Relaxed structures: GaAs0.25P0.75/AlP on GaP(001)

Each layer is strained to the substrate's lattice, and an alloy is one quasirandom cell.

A superlattice of the two layers (Al24As6Ga24P42), relaxed in r2SCAN:
96
Lattice="7.6863 0 0 0 7.6863 0 0 0 33.0685" pbc="T T T"
Ga 7.642 0 0.68
Ga 7.683 3.842 0.722
Ga 3.846 3.854 0.702
Ga 3.885 7.675 0.663
P 5.755 3.848 2.078
P 1.931 3.851 2.077
As 1.929 7.681 2.076
P 5.754 7.68 2.077
Ga 5.72 1.922 3.43
Ga 1.965 1.965 3.465
Ga 1.923 5.724 3.492
Ga 5.762 5.763 3.454
P 3.851 5.759 4.834
P 7.678 5.758 4.833
P 3.851 1.928 4.856
As 7.678 1.927 4.854
Ga 3.851 3.858 6.215
Ga 0 7.632 6.244
Ga 3.843 7.672 6.206
Ga 7.679 3.897 6.252
P 1.929 3.869 7.59
P 5.757 3.869 7.591
P 1.929 7.66 7.59
P 5.757 7.661 7.591
Ga 1.922 1.921 8.908
Ga 5.765 1.928 8.901
Ga 1.928 5.765 9
Ga 5.758 5.758 8.991
As 3.849 1.93 10.361
As 7.681 1.93 10.36
P 3.849 5.758 10.359
P 7.68 5.758 10.361
Ga 3.885 7.635 11.746
Ga -0.001 3.889 11.79
Ga 3.844 3.897 11.781
Ga 7.644 7.643 11.755
P 5.758 3.868 13.15
P 1.929 3.87 13.153
As 1.927 7.665 13.155
P 5.758 7.662 13.152
Ga 5.725 1.925 14.48
Ga 1.964 1.968 14.524
Ga 1.923 5.723 14.593
Ga 5.763 5.762 14.552
P 3.856 1.93 15.914
As 7.676 1.929 15.918
P 3.854 5.757 15.938
P 7.676 5.756 15.938
Al 3.845 0.003 17.289
Al 3.855 3.841 17.304
Al 7.675 3.88 17.345
Al 0 7.649 17.329
P 1.933 3.847 18.683
P 5.754 3.848 18.704
P 1.933 7.682 18.68
P 5.755 7.682 18.684
Al 1.923 1.921 20.051
Al 5.764 1.917 20.059
Al 1.932 5.765 20.06
Al 5.755 5.769 20.068
P 0.002 1.92 21.426
P 3.841 1.92 21.429
P 0.002 5.766 21.425
P 3.842 5.766 21.443
Al 0.001 0 22.8
Al 3.842 0.003 22.806
Al 0.001 3.843 22.798
Al 3.843 3.84 22.805
P 1.92 0 24.173
P 5.767 0 24.173
P 1.92 3.842 24.173
P 5.767 3.842 24.173
Al 1.921 1.92 25.544
Al 5.765 1.921 25.546
Al 1.921 5.765 25.543
Al 5.765 5.765 25.545
P 0.002 1.919 26.915
P 3.842 1.919 26.916
P 0.001 5.766 26.916
P 3.842 5.766 26.916
Al 0 0.001 28.29
Al 3.842 0 28.292
Al 0.004 3.842 28.282
Al 3.839 3.843 28.284
P 5.766 3.84 29.642
P 1.92 0.001 29.666
P 5.766 0.002 29.663
P 1.92 3.841 29.663
Al 1.921 1.922 31.042
Al 5.765 1.932 31.027
Al 1.916 5.763 31.032
Al 5.77 5.753 31.015
P 3.851 1.931 32.397
P 7.678 1.932 32.401
P 3.851 5.754 32.377
P 7.677 5.754 32.401
